Relaxed structures from a DFT study of the ligand transfer F* + BCl3 → Cl* + BFCl2, which hands Cl to the added Al atom (originally bonded to 5 F; already with 2 Cl in place of as many F) on α-AlF3(01-12) with one added AlF3 unit

They can include metastable forms and reference structures, such as a clean host or a free molecule. Learned potentials proposed many of the starting structures, and made any amorphous part.

A slab (Al49Cl2F145), relaxed in r2SCAN+rVV10 with the first 56 atoms held:
196
Lattice="13.872 0 0 0.5614 13.8607 0 0 0 27.5" pbc="T T F"
F 6.68 0.451 6
F 13.616 0.451 6.001
F 3.353 3.916 6
F 10.285 3.914 6.001
F 6.958 7.379 6.001
F 13.898 7.383 6
F 3.633 10.847 6
F 10.57 10.849 6
F 1.965 0.369 7.363
F 8.901 0.369 7.363
F 3.991 1.794 7.396
F 10.927 1.794 7.397
F 5.574 3.834 7.363
F 12.509 3.834 7.362
F 0.663 5.26 7.395
F 7.6 5.259 7.396
F 2.246 7.3 7.363
F 9.181 7.299 7.362
F 4.272 8.725 7.396
F 11.207 8.725 7.395
F 5.854 10.765 7.363
F 12.791 10.765 7.363
F 0.944 12.19 7.396
F 7.88 12.19 7.396
Al 0.153 0.141 7.579
Al 7.089 0.141 7.579
Al 3.762 3.606 7.579
Al 10.697 3.606 7.58
Al 0.434 7.072 7.579
Al 7.37 7.071 7.579
Al 4.042 10.536 7.579
Al 10.978 10.537 7.579
Al 3.605 0.18 7.966
Al 10.541 0.18 7.967
Al 0.277 3.646 7.966
Al 7.214 3.645 7.967
Al 3.886 7.111 7.966
Al 10.822 7.111 7.965
Al 0.559 10.576 7.966
Al 7.494 10.576 7.966
F 6.93 1.913 8.076
F 13.866 1.913 8.076
F 2.002 3.298 8.083
F 8.938 3.297 8.086
F 3.603 5.378 8.076
F 10.539 5.378 8.075
F 5.611 6.763 8.085
F 12.546 6.763 8.082
F 7.211 8.843 8.075
F 14.147 8.843 8.077
F 2.283 10.227 8.084
F 9.219 10.228 8.083
F 3.883 12.308 8.076
F 10.819 12.308 8.077
F 5.891 13.693 8.084
F 12.827 13.693 8.084
F 11.037 3.35 9.423
F 0.808 6.827 9.412
F 7.744 6.805 9.427
F 4.416 10.257 9.421
F 11.35 10.271 9.426
F 8.038 13.734 9.422
F 4.096 3.346 9.452
F 1.08 13.77 9.462
F 3.293 0.616 9.606
F 10.248 0.606 9.62
F 13.897 4.038 9.612
F 6.957 4.065 9.624
F 3.563 7.535 9.611
F 10.502 7.534 9.613
F 7.18 10.992 9.618
F 14.121 10.965 9.624
F 4.565 12.391 10.842
F 5.474 0.591 10.854
F 12.408 0.603 10.942
F 7.654 2.007 10.905
F 4.27 5.47 10.868
F 11.205 5.487 10.894
F 5.727 7.522 10.867
F 12.659 7.568 10.889
F 0.942 8.929 10.939
F 7.871 8.942 10.901
F 2.404 10.97 10.895
F 9.337 10.996 10.889
F 11.497 12.409 10.881
F 0.694 2.014 11.043
F 9.082 4.091 10.983
Al 7.221 0.274 11.141
F 2.13 4.051 11.081
Al 0.537 7.204 11.135
Al 7.473 7.198 11.145
Al 4.156 10.659 11.139
Al 11.092 10.675 11.145
Al 0.286 0.253 11.224
Al 3.914 3.727 11.203
Al 10.819 3.738 11.156
Al 3.758 0.261 11.313
Al 4.013 7.194 11.34
Al 10.945 7.22 11.347
Al 10.685 0.281 11.358
Al 7.367 3.735 11.382
Al 0.381 3.758 11.351
Al 0.689 10.657 11.374
Al 7.625 10.672 11.358
F 12.516 3.361 11.492
F 13.967 5.525 11.494
F 3.516 2.011 11.64
F 10.405 2.042 11.628
F 5.643 3.351 11.554
F 7.084 5.499 11.626
F 2.255 6.863 11.595
F 9.191 6.885 11.611
F 3.768 8.963 11.612
F 10.683 8.981 11.613
F 5.871 10.348 11.62
F 12.803 10.336 11.623
F 7.378 12.437 11.618
F 14.314 12.399 11.611
F 2.586 13.771 11.599
F 9.491 13.797 11.61
F 6.891 0.733 12.887
F 3.858 4.206 12.926
F 10.718 4.197 12.941
F 14.101 7.513 12.924
F 7.149 7.65 12.886
F 3.849 11.141 12.883
F 10.788 11.143 12.886
F 0.037 0.559 12.975
F 4.762 13.762 13.011
F 7.717 3.481 13.121
F 0.386 3.797 13.122
F 4.41 6.943 13.05
F 11.324 6.959 13.065
F 1.064 10.359 13.1
F 8.001 10.403 13.085
F 11.613 13.851 13.069
F 2.185 0.632 14.347
F 4.344 2.055 14.287
F 2.345 7.494 14.339
F 9.06 0.634 14.391
F 11.268 2.15 14.37
F 9.288 7.588 14.386
F 4.519 9.058 14.393
F 11.452 9.083 14.414
F 5.986 11.024 14.443
F 8.143 12.535 14.43
Al 7.324 0.411 14.531
F 2.266 3.422 14.487
F 7.864 5.605 14.492
Al 7.548 7.337 14.54
Al 4.248 10.795 14.531
Al 11.183 10.823 14.539
F 12.931 11.014 14.469
F 1.265 12.458 14.458
Al 10.957 3.863 14.629
F 5.763 4.074 14.617
Al 0.622 7.308 14.597
Al 0.419 0.326 14.735
Al 4.017 3.808 14.676
Al 3.922 0.366 14.756
F 0.112 2.075 14.831
Al 10.831 0.4 14.891
Al 0.581 3.765 14.926
Al 4.114 7.296 14.875
Al 11.035 7.349 14.893
Al 0.831 10.761 14.95
Al 7.758 10.781 14.927
Al 7.515 3.845 14.998
F 0.884 5.566 14.97
F 12.575 0.008 15.075
F 5.677 0.076 15.124
F 9.322 3.51 15.105
F 12.663 4.092 15.15
F 3.768 5.526 15.068
F 10.729 5.551 15.09
F 5.916 7.011 15.107
F 12.833 7.032 15.099
F 7.428 8.984 15.147
F 2.645 10.462 15.136
F 9.553 10.481 15.107
F 4.139 12.477 15.147
F 11.033 12.461 15.148
F 7.203 2.029 15.187
F 0.531 8.952 15.169
F 3.594 0.949 16.412
F 3.717 3.357 16.404
F 3.76 7.74 16.441
F 10.519 0.896 16.451
F 10.74 7.744 16.481
F 0.542 11.124 16.544
F 7.466 11.208 16.506
F 1.172 3.421 16.613
F 7.368 4.232 16.605
Cl 0.921 0.48 16.993
Al 2.492 2.222 17.158
Cl 2.783 2.413 19.196

A slab (Al49BCl5F145), relaxed in r2SCAN+rVV10 with the first 56 atoms held:
200
Lattice="13.872 0 0 0.5614 13.8607 0 0 0 27.5" pbc="T T F"
F 6.68 0.451 6
F 13.616 0.451 6.001
F 3.353 3.916 6
F 10.285 3.914 6.001
F 6.958 7.379 6.001
F 13.898 7.383 6
F 3.633 10.847 6
F 10.57 10.849 6
F 1.965 0.369 7.363
F 8.901 0.369 7.363
F 3.991 1.794 7.396
F 10.927 1.794 7.397
F 5.574 3.834 7.363
F 12.509 3.834 7.362
F 0.663 5.26 7.395
F 7.6 5.259 7.396
F 2.246 7.3 7.363
F 9.181 7.299 7.362
F 4.272 8.725 7.396
F 11.207 8.725 7.395
F 5.854 10.765 7.363
F 12.791 10.765 7.363
F 0.944 12.19 7.396
F 7.88 12.19 7.396
Al 0.153 0.141 7.579
Al 7.089 0.141 7.579
Al 3.762 3.606 7.579
Al 10.697 3.606 7.58
Al 0.434 7.072 7.579
Al 7.37 7.071 7.579
Al 4.042 10.536 7.579
Al 10.978 10.537 7.579
Al 3.605 0.18 7.966
Al 10.541 0.18 7.967
Al 0.277 3.646 7.966
Al 7.214 3.645 7.967
Al 3.886 7.111 7.966
Al 10.822 7.111 7.965
Al 0.559 10.576 7.966
Al 7.494 10.576 7.966
F 6.93 1.913 8.076
F 13.866 1.913 8.076
F 2.002 3.298 8.083
F 8.938 3.297 8.086
F 3.603 5.378 8.076
F 10.539 5.378 8.075
F 5.611 6.763 8.085
F 12.546 6.763 8.082
F 7.211 8.843 8.075
F 14.147 8.843 8.077
F 2.283 10.227 8.084
F 9.219 10.228 8.083
F 3.883 12.308 8.076
F 10.819 12.308 8.077
F 5.891 13.693 8.084
F 12.827 13.693 8.084
F 11.039 3.353 9.424
F 0.807 6.828 9.415
F 7.75 6.798 9.423
F 11.349 10.27 9.42
F 8.037 13.735 9.421
F 4.096 3.34 9.451
F 4.395 10.272 9.459
F 1.079 13.773 9.46
F 3.294 0.602 9.611
F 10.244 0.611 9.618
F 13.894 4.042 9.611
F 6.953 4.068 9.623
F 3.551 7.545 9.601
F 10.512 7.534 9.616
F 7.176 10.993 9.616
F 14.136 10.971 9.622
F 4.271 5.464 10.844
F 5.469 0.589 10.853
F 12.401 0.613 10.936
F 7.65 2.01 10.901
F 11.21 5.491 10.898
F 5.729 7.512 10.858
F 12.669 7.575 10.916
F 0.943 8.927 10.941
F 7.881 8.935 10.886
F 9.334 10.996 10.868
F 4.56 12.381 10.9
F 11.491 12.415 10.875
F 0.692 2.022 11.031
F 9.081 4.096 10.976
F 2.411 10.973 10.957
Al 7.216 0.272 11.14
F 2.131 4.055 11.081
Al 0.545 7.204 11.141
Al 7.48 7.198 11.136
Al 11.084 10.68 11.135
Al 0.28 0.26 11.22
Al 3.913 3.723 11.199
Al 10.818 3.741 11.155
Al 4.16 10.653 11.221
Al 3.754 0.256 11.321
Al 0.379 3.761 11.35
Al 4.012 7.187 11.3
Al 10.681 0.285 11.355
Al 7.367 3.735 11.378
Al 10.95 7.224 11.352
Al 0.682 10.666 11.366
Al 7.626 10.669 11.352
F 12.514 3.365 11.498
F 13.965 5.527 11.492
F 3.515 2.013 11.639
F 10.401 2.048 11.627
F 5.642 3.357 11.558
F 7.086 5.502 11.625
F 2.264 6.85 11.59
F 9.196 6.882 11.615
F 3.771 8.934 11.629
F 10.679 8.982 11.612
F 5.888 10.321 11.619
F 12.792 10.34 11.599
F 7.379 12.434 11.617
F 14.299 12.411 11.602
F 2.577 13.782 11.604
F 9.487 13.802 11.61
F 6.888 0.745 12.882
F 3.857 4.217 12.927
F 10.708 4.204 12.94
F 7.146 7.654 12.876
F 10.761 11.147 12.869
F 0.026 0.589 12.966
F 4.386 6.88 13.018
F 0.302 7.483 12.954
F 3.918 11.055 12.993
F 4.762 13.78 13.016
F 7.723 3.49 13.118
F 0.39 3.804 13.122
F 11.348 6.968 13.07
F 1.021 10.363 13.074
F 8.017 10.384 13.072
F 11.604 13.857 13.068
F 2.181 0.667 14.346
F 4.35 2.058 14.288
F 9.31 7.612 14.344
F 9.055 0.645 14.403
F 11.264 2.16 14.368
F 4.481 8.965 14.388
F 11.473 9.097 14.428
F 6.006 10.992 14.429
F 12.904 11.071 14.377
F 1.263 12.485 14.415
F 8.142 12.539 14.386
Al 7.319 0.41 14.525
F 2.269 3.444 14.487
F 7.894 5.614 14.487
Al 7.584 7.344 14.519
Al 11.172 10.839 14.521
Al 10.953 3.871 14.627
F 5.763 4.093 14.598
Al 0.61 7.326 14.648
F 2.372 7.519 14.562
Al 0.416 0.34 14.722
Al 4.023 3.794 14.671
Al 4.265 10.741 14.746
Al 3.916 0.359 14.756
F 0.104 2.089 14.836
Al 4.168 7.25 14.771
Al 10.829 0.405 14.893
Al 0.578 3.774 14.925
Al 11.04 7.362 14.892
Al 0.786 10.796 14.895
Al 7.755 10.788 14.909
Al 7.518 3.847 14.988
F 0.889 5.576 14.98
F 2.55 10.431 15.047
F 12.573 0.019 15.068
F 5.678 0.077 15.127
F 9.32 3.515 15.115
F 12.66 4.107 15.146
F 3.786 5.537 15.095
F 10.72 5.561 15.084
F 5.935 6.981 15.061
F 12.825 7.019 15.132
F 0.432 8.99 15.104
F 9.55 10.474 15.084
F 4.116 12.504 15.142
F 11.016 12.47 15.15
F 7.194 2.038 15.174
F 7.436 8.97 15.161
F 3.599 0.962 16.413
F 3.719 3.369 16.4
F 10.534 0.906 16.454
F 4.045 7.612 16.539
F 10.708 7.749 16.476
F 14.31 11.19 16.474
F 7.528 11.255 16.489
F 1.175 3.43 16.611
F 7.343 4.251 16.59
Cl 0.923 0.486 16.988
Cl 4.671 10.239 17.026
Al 2.489 2.221 17.155
B 3.795 8.592 17.653
Cl 2.02 8.776 17.79
Cl 4.681 8.047 19.084
Cl 2.785 2.436 19.191

A slab (Al49BCl5F145), relaxed in r2SCAN+rVV10 with the first 56 atoms held:
200
Lattice="13.872 0 0 0.5614 13.8607 0 0 0 27.5" pbc="T T F"
F 6.68 0.451 6
F 13.616 0.451 6.001
F 3.353 3.916 6
F 10.285 3.914 6.001
F 6.958 7.379 6.001
F 13.898 7.383 6
F 3.633 10.847 6
F 10.57 10.849 6
F 1.965 0.369 7.363
F 8.901 0.369 7.363
F 3.991 1.794 7.396
F 10.927 1.794 7.397
F 5.574 3.834 7.363
F 12.509 3.834 7.362
F 0.663 5.26 7.395
F 7.6 5.259 7.396
F 2.246 7.3 7.363
F 9.181 7.299 7.362
F 4.272 8.725 7.396
F 11.207 8.725 7.395
F 5.854 10.765 7.363
F 12.791 10.765 7.363
F 0.944 12.19 7.396
F 7.88 12.19 7.396
Al 0.153 0.141 7.579
Al 7.089 0.141 7.579
Al 3.762 3.606 7.579
Al 10.697 3.606 7.58
Al 0.434 7.072 7.579
Al 7.37 7.071 7.579
Al 4.042 10.536 7.579
Al 10.978 10.537 7.579
Al 3.605 0.18 7.966
Al 10.541 0.18 7.967
Al 0.277 3.646 7.966
Al 7.214 3.645 7.967
Al 3.886 7.111 7.966
Al 10.822 7.111 7.965
Al 0.559 10.576 7.966
Al 7.494 10.576 7.966
F 6.93 1.913 8.076
F 13.866 1.913 8.076
F 2.002 3.298 8.083
F 8.938 3.297 8.086
F 3.603 5.378 8.076
F 10.539 5.378 8.075
F 5.611 6.763 8.085
F 12.546 6.763 8.082
F 7.211 8.843 8.075
F 14.147 8.843 8.077
F 2.283 10.227 8.084
F 9.219 10.228 8.083
F 3.883 12.308 8.076
F 10.819 12.308 8.077
F 5.891 13.693 8.084
F 12.827 13.693 8.084
F 11.04 3.346 9.42
F 0.81 6.827 9.407
F 4.414 10.261 9.422
F 11.351 10.271 9.424
F 8.038 13.727 9.418
F 4.09 3.346 9.453
F 7.725 6.819 9.464
F 1.082 13.773 9.463
F 3.293 0.619 9.606
F 10.245 0.611 9.619
F 13.903 4.037 9.614
F 6.945 4.078 9.612
F 3.583 7.537 9.613
F 10.502 7.534 9.611
F 7.179 10.979 9.622
F 14.119 10.971 9.622
F 4.562 12.395 10.842
F 5.473 0.594 10.855
F 12.407 0.609 10.939
F 7.656 2 10.871
F 4.272 5.467 10.868
F 11.214 5.481 10.884
F 5.737 7.52 10.932
F 12.66 7.57 10.876
F 0.941 8.935 10.931
F 2.4 10.977 10.893
F 9.335 10.995 10.879
F 11.494 12.414 10.875
F 0.694 2.019 11.044
F 9.081 4.083 10.972
F 7.869 8.934 10.959
Al 7.22 0.27 11.134
F 2.135 4.054 11.108
Al 0.537 7.209 11.128
Al 4.152 10.662 11.14
Al 11.087 10.676 11.141
Al 0.285 0.257 11.222
Al 3.918 3.727 11.204
Al 10.821 3.74 11.15
Al 7.479 7.19 11.227
Al 3.757 0.262 11.313
Al 7.363 3.725 11.336
Al 4.013 7.197 11.343
Al 10.949 7.218 11.343
Al 10.685 0.282 11.353
Al 0.379 3.763 11.354
Al 0.686 10.661 11.372
Al 7.623 10.67 11.363
F 5.648 3.33 11.534
F 12.514 3.361 11.495
F 13.965 5.529 11.49
F 3.516 2.012 11.644
F 10.404 2.046 11.628
F 7.086 5.466 11.643
F 2.252 6.863 11.578
F 9.21 6.86 11.612
F 3.76 8.968 11.611
F 10.685 8.98 11.61
F 12.8 10.343 11.62
F 5.866 10.358 11.624
F 7.375 12.442 11.613
F 14.311 12.405 11.61
F 2.585 13.776 11.603
F 9.489 13.802 11.612
F 6.894 0.749 12.886
F 3.911 4.197 12.936
F 10.704 4.201 12.943
F 14.104 7.524 12.911
F 3.839 11.151 12.882
F 10.783 11.161 12.875
F 0.034 0.567 12.974
F 4.379 6.934 13.047
F 7.221 7.569 12.988
F 4.766 13.769 13.014
F 11.052 0.006 13.068
F 7.708 3.398 13.08
F 0.371 3.805 13.125
F 11.345 6.936 13.052
F 1.056 10.365 13.099
F 8.012 10.439 13.082
F 2.186 0.642 14.348
F 4.353 2.06 14.296
F 2.342 7.504 14.312
F 11.464 9.09 14.334
F 9.058 0.665 14.384
F 11.26 2.166 14.387
F 7.846 5.512 14.41
F 9.324 7.574 14.386
F 4.517 9.068 14.388
F 5.981 11.056 14.43
F 8.158 12.547 14.427
Al 7.329 0.408 14.525
F 2.264 3.419 14.463
Al 4.248 10.799 14.526
Al 11.18 10.821 14.526
F 12.927 11.025 14.477
F 1.262 12.466 14.455
Al 10.971 3.883 14.628
Al 0.63 7.315 14.584
Al 0.418 0.331 14.73
Al 4.004 3.809 14.685
F 5.777 4.055 14.715
Al 7.589 7.29 14.742
Al 3.922 0.366 14.758
F 0.111 2.081 14.832
Al 10.83 0.4 14.888
Al 0.586 3.772 14.923
Al 7.539 3.811 14.853
Al 4.105 7.299 14.864
Al 11.055 7.369 14.871
Al 7.754 10.782 14.916
F 0.9 5.568 14.966
Al 0.828 10.766 14.952
F 12.573 0.018 15.075
F 5.687 0.097 15.129
F 9.314 3.52 15.106
F 3.741 5.518 15.061
F 10.732 5.558 15.114
F 5.868 6.977 15.056
F 12.846 7.014 15.063
F 7.4 9.024 15.099
F 2.642 10.475 15.134
F 9.559 10.475 15.107
F 4.137 12.485 15.149
F 11.021 12.469 15.129
F 7.223 2.049 15.209
F 12.669 4.102 15.155
F 0.529 8.955 15.168
F 3.593 0.941 16.418
F 3.696 3.342 16.4
F 3.715 7.751 16.42
F 10.509 0.885 16.45
F 10.879 7.84 16.457
F 0.535 11.141 16.544
F 7.469 11.236 16.492
F 1.173 3.42 16.608
F 7.454 4.205 16.612
Cl 0.915 0.479 16.994
Cl 8.103 6.849 17
Al 2.478 2.208 17.162
B 7.258 5.234 17.719
Cl 5.514 5.472 17.949
Cl 8.232 4.701 19.103
Cl 2.784 2.415 19.197

A slab (Al49BCl5F145), relaxed in r2SCAN+rVV10 with the first 56 atoms held:
200
Lattice="13.872 0 0 0.5614 13.8607 0 0 0 27.5" pbc="T T F"
F 6.68 0.451 6
F 13.616 0.451 6.001
F 3.353 3.916 6
F 10.285 3.914 6.001
F 6.958 7.379 6.001
F 13.898 7.383 6
F 3.633 10.847 6
F 10.57 10.849 6
F 1.965 0.369 7.363
F 8.901 0.369 7.363
F 3.991 1.794 7.396
F 10.927 1.794 7.397
F 5.574 3.834 7.363
F 12.509 3.834 7.362
F 0.663 5.26 7.395
F 7.6 5.259 7.396
F 2.246 7.3 7.363
F 9.181 7.299 7.362
F 4.272 8.725 7.396
F 11.207 8.725 7.395
F 5.854 10.765 7.363
F 12.791 10.765 7.363
F 0.944 12.19 7.396
F 7.88 12.19 7.396
Al 0.153 0.141 7.579
Al 7.089 0.141 7.579
Al 3.762 3.606 7.579
Al 10.697 3.606 7.58
Al 0.434 7.072 7.579
Al 7.37 7.071 7.579
Al 4.042 10.536 7.579
Al 10.978 10.537 7.579
Al 3.605 0.18 7.966
Al 10.541 0.18 7.967
Al 0.277 3.646 7.966
Al 7.214 3.645 7.967
Al 3.886 7.111 7.966
Al 10.822 7.111 7.965
Al 0.559 10.576 7.966
Al 7.494 10.576 7.966
F 6.93 1.913 8.076
F 13.866 1.913 8.076
F 2.002 3.298 8.083
F 8.938 3.297 8.086
F 3.603 5.378 8.076
F 10.539 5.378 8.075
F 5.611 6.763 8.085
F 12.546 6.763 8.082
F 7.211 8.843 8.075
F 14.147 8.843 8.077
F 2.283 10.227 8.084
F 9.219 10.228 8.083
F 3.883 12.308 8.076
F 10.819 12.308 8.077
F 5.891 13.693 8.084
F 12.827 13.693 8.084
F 11.076 3.339 9.418
F 0.812 6.811 9.423
F 7.748 6.797 9.419
F 4.419 10.267 9.423
F 11.362 10.265 9.42
F 1.091 13.733 9.419
F 4.119 3.36 9.457
F 8.011 13.743 9.459
F 3.302 0.616 9.606
F 10.236 0.601 9.617
F 6.904 4.051 9.619
F 13.848 4.08 9.612
F 3.575 7.527 9.619
F 10.505 7.54 9.613
F 7.169 11.01 9.604
F 14.125 11.005 9.617
F 5.467 0.586 10.948
F 12.399 0.603 10.885
F 0.665 2.02 10.869
F 7.61 1.996 10.935
F 2.131 4.074 10.931
F 9.062 4.057 10.86
F 4.272 5.482 10.932
F 11.206 5.485 10.876
F 5.737 7.53 10.877
F 12.67 7.538 10.87
F 7.882 8.937 10.85
F 0.952 8.957 10.876
F 2.42 11.007 10.9
F 9.349 10.982 10.869
F 4.561 12.406 10.858
F 11.509 12.405 10.873
Al 0.274 0.283 11.135
Al 10.809 3.74 11.135
Al 0.55 7.215 11.139
Al 7.485 7.197 11.134
Al 4.168 10.672 11.141
Al 11.107 10.672 11.132
Al 7.223 0.263 11.218
Al 3.882 3.743 11.216
Al 3.739 0.279 11.318
Al 0.41 3.754 11.346
Al 10.96 7.21 11.346
Al 7.632 10.661 11.308
Al 10.687 0.276 11.353
Al 7.353 3.733 11.359
Al 4.021 7.212 11.358
Al 0.702 10.682 11.352
F 3.483 2.025 11.621
F 10.429 2.038 11.614
F 5.609 3.404 11.615
F 12.525 3.424 11.592
F 7.104 5.505 11.611
F 14.025 5.521 11.609
F 2.264 6.901 11.619
F 9.205 6.892 11.61
F 3.771 8.983 11.611
F 10.712 8.977 11.614
F 5.886 10.339 11.604
F 12.821 10.351 11.617
F 7.391 12.403 11.632
F 14.315 12.443 11.617
F 2.549 13.806 11.585
F 9.512 13.781 11.614
F 13.884 0.748 12.881
F 10.492 4.214 12.864
F 7.187 7.685 12.873
F 14.106 7.702 12.87
F 3.922 11.146 12.9
F 10.787 11.142 12.869
F 6.977 0.644 12.981
F 3.625 4.158 12.965
F 8.001 10.328 13.035
F 4.618 13.802 13.034
F 0.763 3.466 13.054
F 7.775 3.478 13.061
F 11.352 6.945 13.066
F 4.421 6.977 13.072
F 1.113 10.413 13.069
F 11.661 13.851 13.065
F 4.228 2.081 14.318
F 9.09 0.603 14.4
F 11.212 2.145 14.381
F 5.752 4.115 14.363
F 12.638 4.125 14.368
F 0.93 5.636 14.356
F 7.899 5.608 14.387
F 2.393 7.609 14.422
F 9.337 7.587 14.403
F 4.574 9.096 14.392
F 11.515 9.084 14.403
F 12.968 11.058 14.38
F 8.139 12.435 14.38
F 1.246 12.558 14.394
Al 0.357 0.431 14.543
Al 10.906 3.881 14.513
Al 7.6 7.323 14.515
Al 0.655 7.364 14.516
Al 11.237 10.817 14.506
F 2.115 0.654 14.592
Al 4.269 10.815 14.563
F 6.038 11.031 14.616
Al 7.362 0.354 14.729
Al 4.02 3.858 14.707
Al 3.899 0.387 14.788
Al 7.828 10.73 14.795
Al 10.826 0.404 14.903
Al 0.526 3.892 14.878
Al 7.477 3.855 14.893
Al 4.163 7.339 14.906
Al 11.106 7.328 14.905
Al 0.847 10.81 14.899
F 5.624 0.036 15.006
F 2.285 3.551 15.029
F 12.619 0.062 15.093
F 0.193 2.079 15.122
F 7.151 2.075 15.102
F 9.291 3.542 15.092
F 10.779 5.535 15.121
F 3.829 5.584 15.102
F 5.979 7.036 15.099
F 12.902 7.036 15.1
F 0.517 9.017 15.124
F 7.483 8.995 15.148
F 2.645 10.493 15.115
F 9.592 10.453 15.056
F 11.079 12.441 15.144
F 4.097 12.492 15.127
F 4.342 3.427 16.443
F 0.196 4.366 16.436
F 3.766 0.879 16.502
F 10.593 0.852 16.485
F 7.226 4.309 16.472
F 3.903 7.824 16.476
F 10.793 7.777 16.475
F 0.55 11.251 16.474
F 7.733 11.081 16.56
Cl 8.318 13.715 17.005
Al 3.919 2.229 17.665
B 7.473 12.079 17.663
Cl 5.688 12.212 17.803
Cl 1.985 2.52 18.352
Cl 5.54 1.948 18.914
Cl 8.362 11.568 19.102

A slab (Al49Cl3F144), relaxed in r2SCAN+rVV10 with the first 56 atoms held:
196
Lattice="13.872 0 0 0.5614 13.8607 0 0 0 27.5" pbc="T T F"
F 6.68 0.451 6
F 13.616 0.451 6.001
F 3.353 3.916 6
F 10.285 3.914 6.001
F 6.958 7.379 6.001
F 13.898 7.383 6
F 3.633 10.847 6
F 10.57 10.849 6
F 1.965 0.369 7.363
F 8.901 0.369 7.363
F 3.991 1.794 7.396
F 10.927 1.794 7.397
F 5.574 3.834 7.363
F 12.509 3.834 7.362
F 0.663 5.26 7.395
F 7.6 5.259 7.396
F 2.246 7.3 7.363
F 9.181 7.299 7.362
F 4.272 8.725 7.396
F 11.207 8.725 7.395
F 5.854 10.765 7.363
F 12.791 10.765 7.363
F 0.944 12.19 7.396
F 7.88 12.19 7.396
Al 0.153 0.141 7.579
Al 7.089 0.141 7.579
Al 3.762 3.606 7.579
Al 10.697 3.606 7.58
Al 0.434 7.072 7.579
Al 7.37 7.071 7.579
Al 4.042 10.536 7.579
Al 10.978 10.537 7.579
Al 3.605 0.18 7.966
Al 10.541 0.18 7.967
Al 0.277 3.646 7.966
Al 7.214 3.645 7.967
Al 3.886 7.111 7.966
Al 10.822 7.111 7.965
Al 0.559 10.576 7.966
Al 7.494 10.576 7.966
F 6.93 1.913 8.076
F 13.866 1.913 8.076
F 2.002 3.298 8.083
F 8.938 3.297 8.086
F 3.603 5.378 8.076
F 10.539 5.378 8.075
F 5.611 6.763 8.085
F 12.546 6.763 8.082
F 7.211 8.843 8.075
F 14.147 8.843 8.077
F 2.283 10.227 8.084
F 9.219 10.228 8.083
F 3.883 12.308 8.076
F 10.819 12.308 8.077
F 5.891 13.693 8.084
F 12.827 13.693 8.084
F 11.046 3.34 9.416
F 7.759 6.802 9.417
F 4.425 10.276 9.417
F 11.353 10.269 9.426
F 1.092 13.723 9.419
F 8.03 13.742 9.43
F 4.106 3.351 9.452
F 0.791 6.818 9.458
F 3.301 0.604 9.618
F 10.228 0.603 9.616
F 6.938 4.063 9.623
F 13.863 4.093 9.601
F 3.559 7.537 9.604
F 10.529 7.535 9.618
F 7.185 11.001 9.616
F 14.12 10.975 9.623
F 5.745 7.536 10.831
F 5.467 0.605 10.886
F 12.394 0.59 10.883
F 0.673 2.001 10.856
F 7.64 2.014 10.913
F 4.279 5.472 10.887
F 11.208 5.477 10.884
F 12.68 7.527 10.941
F 7.888 8.95 10.882
F 2.405 10.992 10.875
F 9.346 10.996 10.889
F 4.566 12.416 10.879
F 11.493 12.407 10.88
F 2.13 4.049 11.017
F 9.071 4.079 10.953
F 0.944 8.928 10.951
Al 0.277 0.261 11.134
Al 10.812 3.736 11.138
Al 7.487 7.207 11.13
Al 4.16 10.677 11.132
Al 11.097 10.668 11.145
Al 7.214 0.279 11.152
Al 3.904 3.736 11.204
Al 0.557 7.189 11.216
Al 10.677 0.274 11.348
Al 0.391 3.728 11.306
Al 4.029 7.213 11.316
Al 3.753 0.281 11.359
Al 7.354 3.744 11.377
Al 10.96 7.209 11.358
Al 0.697 10.661 11.365
Al 7.631 10.677 11.355
F 12.515 3.377 11.511
F 3.492 2.03 11.634
F 10.416 2.037 11.618
F 5.628 3.372 11.577
F 7.089 5.51 11.614
F 14.018 5.475 11.624
F 2.286 6.861 11.609
F 9.205 6.881 11.599
F 3.769 8.98 11.583
F 10.703 8.973 11.62
F 5.877 10.354 11.614
F 12.811 10.351 11.62
F 7.381 12.441 11.619
F 14.319 12.428 11.615
F 2.556 13.805 11.607
F 9.489 13.803 11.619
F 6.906 0.736 12.9
F 13.842 0.719 12.874
F 10.643 4.192 12.909
F 7.196 7.668 12.865
F 10.8 11.136 12.886
F 3.851 11.162 12.861
F 0.522 3.388 13.042
F 3.779 4.149 12.953
F 4.481 6.989 12.998
F 14.163 7.557 12.985
F 4.16 0.029 13.082
F 7.687 3.498 13.121
F 11.334 6.932 13.076
F 1.086 10.397 13.084
F 8.014 10.411 13.079
F 11.621 13.85 13.067
F 2.125 0.638 14.341
F 2.417 7.62 14.322
F 4.59 9.107 14.292
F 11.243 2.127 14.356
F 0.87 5.478 14.443
F 9.336 7.584 14.402
F 11.49 9.07 14.432
F 1.266 12.498 14.413
F 8.152 12.544 14.435
Al 0.393 0.349 14.512
F 9.055 0.635 14.452
F 4.317 2.136 14.55
F 7.904 5.604 14.469
Al 7.6 7.344 14.517
Al 4.271 10.822 14.503
Al 11.209 10.806 14.535
F 12.951 11.032 14.451
F 6.013 11.057 14.452
Al 7.303 0.417 14.553
Al 10.911 3.848 14.579
F 2.27 3.414 14.689
Al 3.985 3.896 14.732
F 5.731 4.146 14.658
Al 0.714 7.275 14.711
Al 0.55 3.732 14.801
Al 4.18 7.392 14.796
Al 3.869 0.407 14.934
Al 10.832 0.385 14.895
F 12.66 4.042 14.892
F 3.736 5.651 14.912
Al 11.096 7.323 14.907
Al 0.852 10.752 14.926
Al 7.777 10.79 14.926
Al 7.497 3.866 14.992
F 5.966 7.005 15.035
F 12.631 0.031 15.064
F 5.671 0.084 15.145
F 9.299 3.488 15.097
F 10.746 5.514 15.108
F 12.872 6.98 15.105
F 0.512 8.986 15.148
F 7.457 8.99 15.128
F 2.665 10.45 15.099
F 9.578 10.482 15.098
F 4.12 12.466 15.098
F 11.066 12.456 15.143
F 0.228 1.987 15.164
F 7.177 2.056 15.174
F 4.007 7.831 16.395
F 10.61 0.868 16.472
F 10.787 7.709 16.496
F 0.596 11.213 16.504
F 7.514 11.203 16.514
F 0.83 3.956 16.58
F 3.563 4.059 16.607
F 7.372 4.266 16.6
Cl 3.303 0.822 16.972
Cl 1.41 6.752 17.03
Al 2.167 4.725 17.437
Cl 2.265 4.317 19.445
